Relaxed structures from a DFT study of these cases:
- (cyclopentadienyl)tris(dimethylamido)hafnium adsorbed on a full inhibitor layer of 3-hexyne (bound by hexyne → C6H9* + ½ H2; 2.7 per nm²) on bare Cu(111)
- the reaction HfCp(NMe2)3 → C11H22HfN3* + H* (by C-H scission; HfCp(NMe2)3 = (cyclopentadienyl)tris(dimethylamido)hafnium) at a full inhibitor layer of 3-hexyne (bound by hexyne → C6H9* + ½ H2; 2.7 per nm²) on bare Cu(111)
- the reaction HfCp(NMe2)3 → Hf(C5H5)(NMe2)2* + NMe2* (HfCp(NMe2)3 = (cyclopentadienyl)tris(dimethylamido)hafnium) at a full inhibitor layer of 3-hexyne (bound by hexyne → C6H9* + ½ H2; 2.7 per nm²) on bare Cu(111)
- (cyclopentadienyl)tris(dimethylamido)hafnium adsorbed on a full inhibitor layer of 3-hexyne (bound by hexyne → C6H9* + ½ H2; 2.7 per nm²), less one molecule per cell, on bare Cu(111)
- the reaction HfCp(NMe2)3 → C11H22HfN3* + H* (by C-H scission; HfCp(NMe2)3 = (cyclopentadienyl)tris(dimethylamido)hafnium) at a full inhibitor layer of 3-hexyne (bound by hexyne → C6H9* + ½ H2; 2.7 per nm²), less one molecule per cell, on bare Cu(111)
- the reaction HfCp(NMe2)3 → Hf(C5H5)(NMe2)2* + NMe2* (HfCp(NMe2)3 = (cyclopentadienyl)tris(dimethylamido)hafnium) at a full inhibitor layer of 3-hexyne (bound by hexyne → C6H9* + ½ H2; 2.7 per nm²), less one molecule per cell, on bare Cu(111)

They can include metastable forms and reference structures, such as a clean host or a free molecule. Learned potentials proposed many of the starting structures, and made any amorphous part.

A slab (C35Cu108H59HfN3), relaxed in r2SCAN+rVV10 with the first 54 atoms held:
206
Lattice="13.0813 0 0 -6.5407 11.3288 0 0 0 30" pbc="T T F"
Cu 2.907 0 6
Cu 7.267 0 6
Cu 11.628 0 6
Cu 0.727 1.259 6
Cu 5.087 1.259 6
Cu 9.448 1.259 6
Cu -1.454 2.518 6
Cu 2.907 2.518 6
Cu 7.267 2.518 6
Cu 0.727 3.776 6
Cu 5.087 3.776 6
Cu 9.448 3.776 6
Cu -1.454 5.035 6
Cu 2.907 5.035 6
Cu 7.267 5.035 6
Cu -3.634 6.294 6
Cu 0.727 6.294 6
Cu 5.087 6.294 6
Cu -1.454 7.553 6
Cu 2.907 7.553 6
Cu 7.267 7.553 6
Cu -3.634 8.811 6
Cu 0.727 8.811 6
Cu 5.087 8.811 6
Cu -5.814 10.07 6
Cu -1.453 10.07 6
Cu 2.907 10.07 6
Cu 1.454 0 8.056
Cu 5.814 0 8.056
Cu 10.174 0 8.056
Cu -0.727 1.259 8.056
Cu 3.634 1.259 8.056
Cu 7.994 1.259 8.056
Cu 1.454 2.518 8.056
Cu 5.814 2.518 8.056
Cu 10.174 2.518 8.056
Cu -0.727 3.776 8.056
Cu 3.634 3.776 8.056
Cu 7.994 3.776 8.056
Cu -2.907 5.035 8.056
Cu 1.454 5.035 8.056
Cu 5.814 5.035 8.056
Cu -0.727 6.294 8.056
Cu 3.634 6.294 8.056
Cu 7.994 6.294 8.056
Cu -2.907 7.553 8.056
Cu 1.454 7.553 8.056
Cu 5.814 7.553 8.056
Cu -5.087 8.811 8.056
Cu -0.727 8.811 8.056
Cu 3.634 8.811 8.056
Cu -2.907 10.07 8.056
Cu 1.454 10.07 8.056
Cu 5.814 10.07 8.056
Cu 2.157 1.221 10.133
Cu 6.523 1.244 10.131
Cu 10.894 1.234 10.123
Cu 0 2.512 10.102
Cu 4.365 2.494 10.091
Cu 8.736 2.485 10.112
Cu -2.165 3.764 10.121
Cu 2.163 3.75 10.074
Cu 6.539 3.791 10.091
Cu -0.01 5.022 10.137
Cu 4.32 5.034 10.119
Cu 8.694 5.029 10.089
Cu -2.181 6.261 10.087
Cu 2.165 6.277 10.078
Cu 6.514 6.295 10.097
Cu 0.007 7.527 10.096
Cu 4.367 7.539 10.114
Cu 8.709 7.542 10.083
Cu -2.175 8.812 10.069
Cu 2.183 8.817 10.062
Cu 6.53 8.777 10.124
Cu -4.346 10.071 10.09
Cu -0.012 10.086 10.103
Cu -2.168 11.325 10.1
Cu 6.523 11.307 10.084
Cu 8.697 0.015 10.16
Cu 4.384 10.055 10.156
Cu 2.9 2.496 12.087
Cu -1.447 2.572 12.137
Cu 7.27 2.567 12.084
Cu 5.064 3.767 12.09
Cu 9.418 3.815 12.077
Cu -3.6 6.281 12.104
Cu -1.452 7.551 12.064
Cu 2.882 7.561 12.068
Cu -3.618 8.772 12.096
Cu 0.746 8.819 12.068
Cu -5.749 10.038 12.069
Cu 2.895 10.042 12.103
Cu 0.707 1.196 12.17
Cu 5.068 1.352 12.23
Cu 0.746 3.687 12.172
Cu 2.821 5.006 12.17
Cu 7.231 5.078 12.18
Cu 4.974 6.199 12.205
Cu 0.742 6.396 12.201
Cu 7.378 7.541 12.187
Cu 5.089 8.764 12.247
Cu -1.485 9.962 12.157
Cu 5.126 11.217 12.23
Cu -3.592 11.312 12.196
Cu 7.261 0.009 12.26
Cu 9.471 1.25 12.276
Cu -1.461 5.058 12.254
C 5.703 0.033 13.676
C -0.674 1.336 13.692
C 11.063 1.315 13.741
C 0.055 5.001 13.713
C 1.404 5.017 13.668
C 6.556 6.366 13.666
C 5.62 7.356 13.718
C -2.189 11.237 13.664
C 9.831 1.31 14.379
C -1.165 5.07 14.369
C 5.118 8.454 14.393
C 0.357 11.223 14.365
H 4.043 8.509 14.543
H 9.59 3.443 14.569
H 7.382 0.808 14.683
H -1.602 4.124 14.677
H -1.224 7.205 14.652
H 0.228 9.097 14.692
H 9.502 0.345 14.76
H 0.898 2.25 14.792
H 3.239 4.783 14.773
H 7.93 5.117 14.751
H 5.65 4.04 14.919
H 2.405 7.179 14.939
H 6.994 9.373 14.904
H -3.927 10.85 14.882
H 0.771 0.535 15.034
C 0.173 1.447 14.956
H 8.148 2.541 14.996
C 9.241 2.523 15.047
C 2.193 5.032 14.97
C 7.03 5.705 14.953
H -2.743 6.385 15.021
C -2.895 11.188 15.011
H 3.257 1.984 15.051
C -1.655 6.299 15.089
H 1.81 9.779 15.065
C 0.734 9.973 15.107
C 5.962 9.337 15.263
H 5.564 10.353 15.274
H 1.793 4.257 15.636
C 5.978 4.823 15.612
C 2.095 6.398 15.64
H 7.314 6.511 15.639
H -2.385 10.432 15.625
C 3.683 1.217 15.705
H 4.712 1.508 15.929
H 5.103 5.412 15.898
H 1.067 6.613 15.937
H 9.525 2.551 16.107
H -1.104 2.647 16.242
H -1.387 6.266 16.154
H 0.457 10.063 16.166
C -0.581 1.688 16.257
H -4.168 7.901 16.322
H 5.98 8.971 16.298
H 11.761 0.908 16.452
H 6.379 4.343 16.509
H 2.732 6.453 16.526
H 3.113 1.205 16.638
H 0.12 1.703 17.096
H 9.13 5.465 17.055
H -2.546 4.412 17.225
C -4.53 8.23 17.287
H 0.123 8.253 17.451
H -3.587 10.235 17.481
C 9.717 4.899 17.778
C -4.225 9.47 17.895
H 7.284 6.532 17.992
H -0.956 10.476 18.023
H 9.084 4.091 18.181
C 7.694 7.517 18.161
H -0.297 6.848 18.441
C -0.147 7.928 18.467
N -2.848 5.746 18.828
N -1.339 8.6 18.946
C -1.136 10.032 19.016
H 0.718 8.138 19.114
C -4.877 9.517 19.148
H -1.139 4.537 19.153
Hf -3.127 7.707 19.341
C 7.482 8.31 19.31
H -2.004 10.534 19.45
H -0.268 10.281 19.645
C -1.992 4.96 19.707
H -4.83 10.325 19.863
H 10.542 4.116 20.153
H 6.886 8.04 20.169
H -1.598 5.572 20.521
H 8.368 6.323 21.424
N -3.08 7.649 21.384
H -1.433 8.895 21.727
C 8.99 6.909 22.108
C -2.204 8.361 22.285
H 8.322 7.567 22.689
H 9.446 6.202 22.817
H -2.75 9.093 22.902
H -1.701 7.672 22.982

A slab (C35Cu108H59HfN3), relaxed in r2SCAN+rVV10 with the first 54 atoms held:
206
Lattice="13.0813 0 0 -6.5407 11.3288 0 0 0 30" pbc="T T F"
Cu 2.907 0 6
Cu 7.267 0 6
Cu 11.628 0 6
Cu 0.727 1.259 6
Cu 5.087 1.259 6
Cu 9.448 1.259 6
Cu -1.454 2.518 6
Cu 2.907 2.518 6
Cu 7.267 2.518 6
Cu 0.727 3.776 6
Cu 5.087 3.776 6
Cu 9.448 3.776 6
Cu -1.454 5.035 6
Cu 2.907 5.035 6
Cu 7.267 5.035 6
Cu -3.634 6.294 6
Cu 0.727 6.294 6
Cu 5.087 6.294 6
Cu -1.454 7.553 6
Cu 2.907 7.553 6
Cu 7.267 7.553 6
Cu -3.634 8.811 6
Cu 0.727 8.811 6
Cu 5.087 8.811 6
Cu -5.814 10.07 6
Cu -1.453 10.07 6
Cu 2.907 10.07 6
Cu 1.454 0 8.056
Cu 5.814 0 8.056
Cu 10.174 0 8.056
Cu -0.727 1.259 8.056
Cu 3.634 1.259 8.056
Cu 7.994 1.259 8.056
Cu 1.454 2.518 8.056
Cu 5.814 2.518 8.056
Cu 10.174 2.518 8.056
Cu -0.727 3.776 8.056
Cu 3.634 3.776 8.056
Cu 7.994 3.776 8.056
Cu -2.907 5.035 8.056
Cu 1.454 5.035 8.056
Cu 5.814 5.035 8.056
Cu -0.727 6.294 8.056
Cu 3.634 6.294 8.056
Cu 7.994 6.294 8.056
Cu -2.907 7.553 8.056
Cu 1.454 7.553 8.056
Cu 5.814 7.553 8.056
Cu -5.087 8.811 8.056
Cu -0.727 8.811 8.056
Cu 3.634 8.811 8.056
Cu -2.907 10.07 8.056
Cu 1.454 10.07 8.056
Cu 5.814 10.07 8.056
Cu 8.733 0.007 10.095
Cu 2.14 1.215 10.135
Cu 10.891 1.241 10.12
Cu 6.511 1.253 10.12
Cu -0.01 2.524 10.09
Cu 4.366 2.478 10.094
Cu 8.726 2.494 10.107
Cu -2.174 3.775 10.113
Cu 2.164 3.751 10.059
Cu 6.546 3.79 10.105
Cu -0.006 5.028 10.13
Cu 4.328 5.011 10.119
Cu 8.696 5.043 10.085
Cu -2.173 6.277 10.095
Cu 2.168 6.276 10.078
Cu 6.524 6.293 10.094
Cu 0.016 7.532 10.107
Cu 4.371 7.525 10.109
Cu -4.347 7.577 10.119
Cu -2.176 8.817 10.071
Cu 2.185 8.808 10.06
Cu 6.529 8.768 10.115
Cu -4.357 10.065 10.095
Cu -0.021 10.072 10.098
Cu 6.515 11.307 10.084
Cu 4.384 10.046 10.158
Cu -2.191 11.321 10.15
Cu 7.294 0.001 12.091
Cu 2.887 2.492 12.055
Cu 7.251 2.532 12.111
Cu -1.478 2.577 12.12
Cu 0.748 3.701 12.147
Cu 5.07 3.723 12.099
Cu 9.407 3.826 12.07
Cu -3.584 6.299 12.101
Cu -1.429 7.562 12.072
Cu 2.883 7.551 12.06
Cu 0.765 8.84 12.106
Cu 2.892 10.034 12.098
Cu 7.265 10.036 12.055
Cu 2.775 0.039 12.243
Cu 0.613 1.233 12.163
Cu 9.425 1.263 12.231
Cu -1.455 5.044 12.241
Cu 2.822 5 12.152
Cu 7.236 5.073 12.184
Cu 4.979 6.171 12.185
Cu 0.739 6.4 12.228
Cu 7.409 7.55 12.185
Cu 5.083 8.74 12.244
Cu -3.561 8.863 12.203
Cu -1.37 10.003 12.197
Cu 5.076 11.208 12.247
Cu 5.091 1.252 12.279
C 4.129 0.068 13.732
C 10.943 1.197 13.741
C 12.279 1.365 13.692
C 0.093 5.015 13.733
C 1.435 5.012 13.689
C 6.594 6.368 13.657
C 5.605 7.315 13.685
C -2.796 10.092 13.714
C 9.689 1.266 14.331
C -1.153 4.9 14.33
C 4.793 1.077 14.416
C 5.082 8.384 14.39
H 4.002 8.432 14.519
H 9.218 0.318 14.576
H 4.26 2.011 14.575
H -1.433 3.892 14.627
H -1.664 6.971 14.551
H 9.634 3.392 14.677
H 6.8 0.36 14.759
H 0.719 2.339 14.816
H 7.931 5.117 14.789
H -3.733 8.492 14.82
H 0.733 0.613 14.948
C 0.059 1.473 14.943
H 2.949 4.091 14.867
H 2.955 5.828 14.933
H 8.101 2.579 14.954
H 5.635 4.11 14.963
C 2.285 4.96 14.952
C 7.049 5.739 14.967
H 1.635 8.116 15
H 6.964 9.226 14.96
C -3.096 9.361 15.017
H 0.439 9.407 15.005
C 9.181 2.477 15.067
H -2.902 5.862 15.141
C -1.823 6.021 15.067
C 5.961 0.782 15.32
C 5.924 9.233 15.294
H 5.574 10.265 15.301
H -2.137 8.952 15.365
C 5.964 4.906 15.64
H 7.361 6.554 15.637
C 0.839 8.578 15.61
H 0.049 7.839 15.737
H 6.306 1.693 15.812
H -4.637 10.68 15.775
H 5.095 5.521 15.883
H 3.111 9.746 16.018
H 5.697 0.053 16.098
H 9.408 2.407 16.14
H -1.412 6.114 16.081
C -3.708 10.222 16.115
C -0.687 1.573 16.269
H -1.256 2.503 16.337
H 0.816 4.076 16.29
C 1.512 4.917 16.262
H 5.893 8.863 16.329
H 11.692 0.747 16.403
H 0.938 5.832 16.417
H -3.039 11.028 16.418
H 1.914 10.996 16.393
H 6.334 4.452 16.562
C 2.344 10.047 16.746
N 1.337 9.017 16.897
H -3.941 9.615 16.993
H 0.022 1.555 17.1
H 2.2 4.814 17.104
H 3.488 7.497 17.419
H -2.686 6.915 17.655
H 2.86 10.247 17.689
H -1.196 5.042 18.061
H -2.192 8.546 18.098
H 3.869 5.982 18.257
C 3.598 7.038 18.403
C -2.138 7.501 18.407
N -0.76 7.062 18.522
H 7.314 0.266 18.593
C -0.706 5.647 18.84
Hf 0.792 8.385 18.75
H 0.327 5.31 18.921
H 4.45 7.514 18.916
N 2.37 7.161 19.163
H -1.607 10.524 19.175
H -2.686 7.397 19.358
C 0.582 10.866 19.367
C -0.675 10.293 19.669
H -1.223 5.425 19.787
C 1.539 10.304 20.24
H 2.687 5.386 20.258
H 2.596 10.526 20.26
C 2.469 6.452 20.422
C -0.497 9.378 20.733
H 1.53 6.505 20.98
H 3.267 6.851 21.068
C 0.871 9.381 21.084
H -1.269 8.775 21.186
H 1.331 8.793 21.864

A slab (C24Cu108H36), relaxed in r2SCAN+rVV10 with the first 54 atoms held:
168
Lattice="13.0813 0 0 -6.5407 11.3288 0 0 0 25" pbc="T T F"
Cu 2.907 0 6
Cu 7.267 0 6
Cu 11.628 0 6
Cu 0.727 1.259 6
Cu 5.087 1.259 6
Cu 9.448 1.259 6
Cu -1.454 2.518 6
Cu 2.907 2.518 6
Cu 7.267 2.518 6
Cu 0.727 3.776 6
Cu 5.087 3.776 6
Cu 9.448 3.776 6
Cu -1.454 5.035 6
Cu 2.907 5.035 6
Cu 7.267 5.035 6
Cu -3.634 6.294 6
Cu 0.727 6.294 6
Cu 5.087 6.294 6
Cu -1.454 7.553 6
Cu 2.907 7.553 6
Cu 7.267 7.553 6
Cu -3.634 8.811 6
Cu 0.727 8.811 6
Cu 5.087 8.811 6
Cu -5.814 10.07 6
Cu -1.453 10.07 6
Cu 2.907 10.07 6
Cu 1.454 0 8.056
Cu 5.814 0 8.056
Cu 10.174 0 8.056
Cu -0.727 1.259 8.056
Cu 3.634 1.259 8.056
Cu 7.994 1.259 8.056
Cu 1.454 2.518 8.056
Cu 5.814 2.518 8.056
Cu 10.174 2.518 8.056
Cu -0.727 3.776 8.056
Cu 3.634 3.776 8.056
Cu 7.994 3.776 8.056
Cu -2.907 5.035 8.056
Cu 1.454 5.035 8.056
Cu 5.814 5.035 8.056
Cu -0.727 6.294 8.056
Cu 3.634 6.294 8.056
Cu 7.994 6.294 8.056
Cu -2.907 7.553 8.056
Cu 1.454 7.553 8.056
Cu 5.814 7.553 8.056
Cu -5.087 8.811 8.056
Cu -0.727 8.811 8.056
Cu 3.634 8.811 8.056
Cu -2.907 10.07 8.056
Cu 1.454 10.07 8.056
Cu 5.814 10.07 8.056
Cu 8.733 0.008 10.1
Cu 2.136 1.217 10.135
Cu 10.89 1.242 10.124
Cu 6.514 1.25 10.116
Cu -0.012 2.525 10.091
Cu 4.367 2.475 10.094
Cu 8.729 2.493 10.11
Cu 2.163 3.749 10.058
Cu -2.172 3.779 10.117
Cu 6.547 3.787 10.104
Cu -0.007 5.03 10.132
Cu 4.331 5.011 10.116
Cu 8.696 5.043 10.084
Cu -2.173 6.278 10.097
Cu 2.169 6.276 10.075
Cu 6.523 6.292 10.092
Cu 0.015 7.532 10.108
Cu 4.37 7.525 10.11
Cu -4.348 7.575 10.117
Cu -2.176 8.815 10.071
Cu 2.185 8.809 10.06
Cu 6.528 8.768 10.114
Cu -4.36 10.065 10.092
Cu -0.019 10.072 10.098
Cu -2.194 11.319 10.145
Cu 6.513 11.307 10.085
Cu 4.382 10.047 10.161
Cu 2.89 2.49 12.057
Cu 7.25 2.53 12.11
Cu -1.481 2.58 12.124
Cu 0.744 3.7 12.149
Cu 5.071 3.719 12.096
Cu 9.407 3.827 12.069
Cu 2.829 4.996 12.137
Cu -3.582 6.299 12.103
Cu -1.429 7.561 12.078
Cu 2.884 7.554 12.061
Cu 0.765 8.837 12.111
Cu 2.889 10.035 12.103
Cu 7.259 10.037 12.055
Cu 0.755 11.327 12.096
Cu 2.765 0.046 12.242
Cu 0.603 1.233 12.163
Cu 9.424 1.261 12.249
Cu 7.236 5.074 12.179
Cu 4.982 6.172 12.189
Cu 0.75 6.398 12.221
Cu 7.404 7.549 12.178
Cu 5.079 8.743 12.243
Cu -3.57 8.861 12.195
Cu -1.373 9.998 12.186
Cu 5.102 1.236 12.27
Cu -1.451 5.059 12.258
Cu 5.071 11.213 12.254
C 4.131 0.05 13.709
C 12.268 1.374 13.703
C 0.114 4.963 13.734
C 1.456 5.013 13.676
C 6.593 6.378 13.656
C 5.602 7.321 13.695
C -2.829 10.08 13.688
C 10.935 1.202 13.768
C 4.888 0.983 14.403
C 9.682 1.282 14.361
C -1.124 4.948 14.354
C 5.08 8.398 14.387
H 4.003 8.445 14.536
H 9.205 0.344 14.641
H 4.455 1.962 14.597
H -1.501 3.966 14.624
H 9.68 3.415 14.667
H 0.699 2.395 14.796
H 8.001 5.196 14.77
H 3.129 5.685 14.807
H -1.244 7.048 14.758
H -3.729 8.477 14.818
H 0.011 11.019 14.846
H 0.761 0.67 14.948
C 0.064 1.513 14.941
H 8.12 2.664 14.921
H 2.812 3.98 14.949
H 5.766 4.035 14.888
C 2.318 4.96 14.93
H 6.965 9.267 14.898
C 7.076 5.748 14.957
H -2.756 6.18 15.046
C -3.099 9.355 15
C 9.192 2.522 15.064
C -1.669 6.114 15.13
C 6.031 0.549 15.279
H -2.13 8.96 15.33
C 5.936 9.264 15.263
H 5.572 10.292 15.27
H 6.752 1.353 15.415
C 6.049 4.821 15.596
H 7.324 6.564 15.651
H -4.677 10.594 15.822
H 5.145 5.368 15.87
H 9.39 2.465 16.142
C -3.698 10.209 16.109
C 1.577 5.211 16.235
H -1.413 6.017 16.194
H 1.113 6.199 16.233
H 5.669 0.258 16.274
C -0.666 1.614 16.274
H -1.267 2.524 16.328
H 5.94 8.903 16.3
H -3.065 11.065 16.346
H 11.746 0.768 16.439
H 0.791 4.47 16.397
H 6.453 4.351 16.496
H -3.827 9.616 17.017
H 0.056 1.64 17.094
H 2.269 5.16 17.079

A slab (C24Cu108H36), relaxed in r2SCAN+rVV10 with the first 54 atoms held:
168
Lattice="13.0813 0 0 -6.5407 11.3288 0 0 0 25" pbc="T T F"
Cu 2.907 0 6
Cu 7.267 0 6
Cu 11.628 0 6
Cu 0.727 1.259 6
Cu 5.087 1.259 6
Cu 9.448 1.259 6
Cu -1.454 2.518 6
Cu 2.907 2.518 6
Cu 7.267 2.518 6
Cu 0.727 3.776 6
Cu 5.087 3.776 6
Cu 9.448 3.776 6
Cu -1.454 5.035 6
Cu 2.907 5.035 6
Cu 7.267 5.035 6
Cu -3.634 6.294 6
Cu 0.727 6.294 6
Cu 5.087 6.294 6
Cu -1.454 7.553 6
Cu 2.907 7.553 6
Cu 7.267 7.553 6
Cu -3.634 8.811 6
Cu 0.727 8.811 6
Cu 5.087 8.811 6
Cu -5.814 10.07 6
Cu -1.453 10.07 6
Cu 2.907 10.07 6
Cu 1.454 0 8.056
Cu 5.814 0 8.056
Cu 10.174 0 8.056
Cu -0.727 1.259 8.056
Cu 3.634 1.259 8.056
Cu 7.994 1.259 8.056
Cu 1.454 2.518 8.056
Cu 5.814 2.518 8.056
Cu 10.174 2.518 8.056
Cu -0.727 3.776 8.056
Cu 3.634 3.776 8.056
Cu 7.994 3.776 8.056
Cu -2.907 5.035 8.056
Cu 1.454 5.035 8.056
Cu 5.814 5.035 8.056
Cu -0.727 6.294 8.056
Cu 3.634 6.294 8.056
Cu 7.994 6.294 8.056
Cu -2.907 7.553 8.056
Cu 1.454 7.553 8.056
Cu 5.814 7.553 8.056
Cu -5.087 8.811 8.056
Cu -0.727 8.811 8.056
Cu 3.634 8.811 8.056
Cu -2.907 10.07 8.056
Cu 1.454 10.07 8.056
Cu 5.814 10.07 8.056
Cu 8.709 0.014 10.12
Cu 2.144 1.235 10.107
Cu 10.903 1.237 10.113
Cu 6.537 1.261 10.087
Cu 0 2.518 10.103
Cu 4.367 2.476 10.094
Cu 8.738 2.493 10.106
Cu -2.164 3.764 10.12
Cu 2.166 3.751 10.075
Cu 6.534 3.802 10.091
Cu -0.006 5.031 10.133
Cu 4.316 5.022 10.124
Cu 8.699 5.035 10.089
Cu -2.169 6.271 10.096
Cu 2.156 6.276 10.081
Cu 6.514 6.298 10.096
Cu 4.363 7.533 10.111
Cu 8.713 7.543 10.083
Cu -2.167 8.834 10.098
Cu 2.153 8.811 10.084
Cu 6.533 8.772 10.132
Cu 4.392 10.044 10.131
Cu -4.362 10.057 10.072
Cu -0.006 10.075 10.139
Cu -2.186 11.318 10.086
Cu 6.524 11.303 10.087
Cu 0.018 7.557 10.158
Cu 2.935 10.05 12.044
Cu 2.917 2.451 12.089
Cu -1.44 2.566 12.146
Cu 7.269 2.582 12.072
Cu 5.049 3.7 12.095
Cu 9.427 3.825 12.077
Cu -3.608 6.293 12.099
Cu 2.867 7.543 12.052
Cu -1.487 7.594 12.085
Cu -3.634 8.806 12.111
Cu -5.771 10.026 12.087
Cu -3.691 11.316 12.116
Cu 7.342 0.121 12.182
Cu 0.677 1.212 12.176
Cu 5.09 1.204 12.172
Cu 9.497 1.28 12.229
Cu 0.762 3.69 12.156
Cu -1.46 5.048 12.241
Cu 2.802 4.999 12.166
Cu 7.229 5.068 12.179
Cu 4.961 6.152 12.198
Cu 0.71 6.409 12.246
Cu 7.375 7.535 12.197
Cu -1.567 10.077 12.225
Cu 5.124 11.196 12.221
Cu 5.08 8.732 12.252
Cu 0.733 8.888 12.266
C -0.743 1.289 13.704
C 1.377 5.007 13.701
C 6.556 6.33 13.659
C 5.601 7.306 13.694
C -0.728 11.276 13.716
C 10.997 1.208 13.753
C 0.032 5.045 13.752
C 0.236 10.33 13.77
C 9.738 1.189 14.338
C -1.208 4.835 14.342
C 5.082 8.376 14.4
C 0.898 9.299 14.404
H 1.985 9.35 14.442
H 9.35 0.213 14.625
H 9.485 3.31 14.613
H -1.406 3.802 14.622
H -2.005 6.83 14.581
H 4.005 8.411 14.55
H 5.484 1.791 14.752
H 0.836 2.158 14.836
H 2.958 4.136 14.829
H 7.804 4.961 14.753
C 5.358 0.721 14.949
H 0.728 0.434 14.987
H 4.274 0.576 15.031
C 0.117 1.342 14.964
H 8.044 2.361 14.976
C 9.134 2.371 15.05
H 5.423 4.209 15.037
C 2.235 4.95 14.958
C 7.002 5.675 14.959
H 2.841 5.863 14.981
H 6.958 9.26 14.96
C -2.019 5.862 15.083
H -3.061 5.547 15.155
H 0.491 7.33 15.176
H -0.844 8.477 15.337
C 5.925 9.213 15.317
C 0.24 8.372 15.381
H 5.537 10.229 15.378
H 7.431 6.462 15.594
C 5.868 4.967 15.689
H 5.081 5.671 15.968
H 9.404 2.362 16.115
H -1.633 5.998 16.103
H 7.132 0.421 16.17
C 6.045 0.345 16.255
C -0.641 1.51 16.275
H -1.176 2.462 16.308
H 0.874 3.874 16.268
C 1.484 4.778 16.273
H 5.932 8.795 16.332
H 11.705 0.717 16.424
H 0.569 8.6 16.402
H 0.823 5.622 16.474
H -0.736 10.652 16.55
H 6.232 4.477 16.595
H 5.721 1.013 17.056
H 0.054 1.488 17.117
H 2.193 4.702 17.1
